Relaxed surfaces of Sr4Ru3O12 (R-3)

Miller indices refer to the conventional cell with roughly a = 5.5 Å, c = 26.7 Å. A slab's termination, or an adsorbate's site, needn't be the most stable one. Unless it was free, the lattice is the bulk crystal's, which may come from another functional.

A (0001) slab (24 O, 6 Ru and 8 Sr atoms, net moment 4 μB), relaxed in r2SCAN with the first 18 atoms held:
38
Lattice="5.5414 0 0 -2.7707 4.799 0 0 0 31.4457" pbc="T T F"
O 1.475 0.621 12.364
O 4.266 0.967 12.364
O 2.571 3.211 12.364
Sr 0 3.199 12.459
Ru 2.771 1.6 13.619
O 2.949 0.027 14.535
O 1.32 2.232 14.535
O 4.044 2.54 14.535
Sr 0 0 14.834
Sr 0 3.199 16.611
O 1.498 0.659 16.911
O 4.222 0.968 16.911
O 2.593 3.172 16.911
Ru 2.771 1.6 17.827
Sr 0 0 18.987
O 1.275 2.233 19.082
O -1.475 2.579 19.082
O 0.2 4.787 19.082
Sr 0 0 7.954
O -1.234 2.229 7.976
O 1.458 2.616 7.976
O -0.224 4.753 7.976
Ru 0 3.199 8.88
Sr 2.771 1.6 10.031
O 0.222 1.569 10.15
O -1.523 3.822 10.15
O 1.301 4.207 10.15
Ru 0 0 11.28
Ru 0 3.199 20.166
O -0.222 1.631 21.296
O 1.47 3.791 21.296
O -1.248 4.176 21.296
Sr 2.771 1.6 21.415
Ru 0 0 22.566
O 4.084 0.583 23.47
O 1.234 0.971 23.47
Sr 0 3.199 23.492
O 2.994 3.245 23.47

A (10-17) slab (48 O, 12 Ru and 16 Sr atoms, net moment 11.5 μB), relaxed in r2SCAN with the first 30 atoms held:
76
Lattice="5.5414 0 0 -2.7707 14.3109 0 0 0 27.2853" pbc="T T F"
O -0.178 12.297 11.734
O 2.971 1.83 12.018
Sr 2.771 12.09 11.951
Ru 0 14.098 11.996
Sr 0 1.761 12.085
Ru 2.771 3.755 12.148
Sr 0 5.749 12.212
O 2.571 5.68 12.279
Ru 2.771 7.723 12.301
Sr 0 9.731 12.346
O 2.949 9.524 12.563
O 1.451 14.023 13.107
O -1.273 14.264 13.299
O 1.296 3.558 13.393
O 4.046 3.829 13.609
O -1.275 7.436 13.677
O 1.475 7.707 13.892
O 1.273 11.312 13.987
O -1.451 11.553 14.179
O -0.178 1.741 14.722
Sr 2.771 1.534 14.94
Ru 0 3.542 14.984
O 0.2 5.585 15.006
Sr 2.771 5.516 15.073
Ru 0 7.51 15.137
Sr 2.771 9.504 15.2
O -0.2 9.435 15.267
Ru 0 11.478 15.289
Sr 2.771 13.486 15.334
O 0.178 13.279 15.552
O 1.808 11.105 7.495
O -1.908 13.624 7.926
O 1.274 3.916 8.009
O 3.879 0.236 8.097
O 4.029 4.126 8.198
O 2.395 8.345 8.342
Ru 2.495 10.092 8.715
Sr 0.005 12.522 9.028
Ru 5.423 0.181 9.064
Sr 2.708 2.19 9.094
Ru -0.032 4.049 9.217
Sr -0.07 8.213 9.187
O -1.397 10.464 9.32
O -0.127 1.971 9.388
O 0.116 5.897 9.425
Sr 2.7 5.811 9.527
O 1.384 10.478 10.091
O 1.523 0.08 10.379
O 1.715 13.676 10.423
O 1.497 3.786 10.68
O 4.218 3.988 10.88
O 4.01 7.619 10.926
O 1.282 7.81 11.177
O 1.489 3.455 16.108
O 4.302 3.646 16.359
O 4.094 7.277 16.405
O 1.274 7.479 16.606
O 1.248 11.185 16.906
O -1.715 11.9 16.862
O 1.387 0.787 17.194
Sr 0.071 5.454 17.758
O 2.654 5.368 17.86
O 2.897 9.294 17.897
O 4.167 0.801 17.965
Sr 2.84 3.053 18.098
Ru 2.803 7.216 18.068
Sr 0.063 9.075 18.191
Ru 2.889 11.084 18.221
Sr -0.005 13.054 18.257
Ru 0.276 1.173 18.57
O 0.376 2.92 18.944
O -1.258 7.139 19.088
O -1.108 11.029 19.189
O 1.496 7.349 19.276
O 1.908 11.952 19.36
O 0.963 0.16 19.79

A (10-14) slab (36 O, 9 Ru and 12 Sr atoms, net moment 8 μB), relaxed in r2SCAN with the first 22 atoms held:
57
Lattice="5.5414 0 0 0 10.9707 0 0 0 28.3094" pbc="T T F"
O 4.09 4.151 11.849
O 5.342 1.817 12.319
Sr 2.771 1.901 12.274
O 4.067 10.442 12.813
Ru 0 3.776 12.896
O 1.275 10.644 13.094
Sr 2.771 5.697 13.487
O 0.178 5.437 13.64
O 2.593 8.332 13.597
Sr 0 8.073 13.75
O 1.496 3.126 14.142
Ru 2.771 9.994 14.34
O 4.246 3.328 14.424
O 2.971 0.982 14.917
Sr 0 0.898 14.963
O 4.222 9.618 15.388
O 4.044 6.771 15.496
Ru 2.771 2.799 15.567
O 1.498 9.798 15.638
O 1.32 6.95 15.747
O 2.571 4.616 16.217
Sr 0 4.7 16.172
O 4.03 1.185 7.548
O 1.281 1.412 7.895
Sr 0.041 10.251 8.381
O 4.874 7.9 8.7
O 2.507 10.122 8.688
Ru 2.807 0.963 8.77
O 5.341 5.402 9.482
O 2.881 2.609 9.657
Sr 0.057 2.686 9.776
Sr 2.855 5.026 9.959
O 4.344 0.403 10.182
Ru 5.449 7.117 10.166
O 1.455 0.606 10.564
O 1.642 7.006 10.585
O 0.186 9.135 10.982
Sr 2.779 9.232 11.039
O 4.189 6.958 11.429
O 1.304 4.017 11.596
Ru 0.011 10.963 11.664
O 1.319 2.222 16.737
Ru 2.774 6.642 16.835
O 4.073 2.399 16.99
Sr 0.013 8.531 17.177
Sr 2.82 0.005 17.485
O 5.396 0.027 17.648
O 3.029 8.29 17.597
O 4.122 5.649 18.137
Ru 0.04 1.763 18.329
O 1.335 6.425 18.426
Sr 2.81 3.555 18.773
O 0.342 3.852 18.789
O 1.522 1.391 19.244
Ru 0.006 5.628 19.378
O 4.288 1.654 19.522
O 5.208 5.936 20.984

A (01-15) slab (36 O, 9 Ru and 12 Sr atoms, net moment 8 μB), relaxed in r2SCAN with the first 24 atoms held:
57
Lattice="5.5414 0 0 2.7707 11.9744 0 0 0 25.8568" pbc="T T F"
O 1.498 4.641 10.992
O 4.067 7.538 11.014
O 6.816 7.307 11.271
Ru 5.541 8.769 11.284
O 4.266 10.231 11.297
O 1.273 0.923 11.576
O 7.016 10 11.555
Ru 2.771 11.587 11.665
O 4.09 0.717 11.806
Sr 2.771 2.909 12.473
O 5.363 3.114 12.693
Sr 5.541 5.745 12.869
O 2.971 5.808 12.942
O 5.342 8.525 13.198
Sr 2.771 8.587 13.271
O 2.949 11.219 13.447
Sr 5.541 11.424 13.667
O 1.451 1.641 14.334
Ru 5.541 2.745 14.476
O 4.268 1.435 14.564
O 1.296 4.333 14.585
O 4.046 4.102 14.843
Ru 2.771 5.563 14.856
O 7.037 7.025 14.869
O 2.43 3.36 6.674
O 4.568 1.284 7.024
O 2.417 10.24 7.298
O 1.846 0.267 7.509
Ru 2.917 11.878 7.589
Ru 3.596 2.76 7.732
O 4.98 3.83 8.094
O 2.603 6.394 9.103
Sr 5.557 6.161 9.16
O 3.049 2.286 9.388
Sr 2.698 8.907 9.427
O 5.678 8.94 9.387
O 5.285 0.07 9.452
Sr 5.565 11.745 9.798
Sr 5.568 2.677 10.318
O 4.228 4.809 10.761
Ru 2.788 5.965 10.923
O 4.241 6.801 15.073
Ru 5.525 8.363 15.239
O 6.832 9.688 15.213
O 4.073 9.518 15.397
Sr 2.8 11.711 15.885
O 2.576 0.035 16.269
Sr 2.738 2.563 16.396
O 5.685 2.754 16.43
Sr 5.569 5.307 16.605
O 2.63 5.373 16.767
O 5.681 7.886 17.037
Sr 2.689 8.288 17.013
O 7.129 10.607 17.934
Ru 5.565 11.405 17.975
O 4.161 10.442 18.291
O 2.837 1.025 18.693
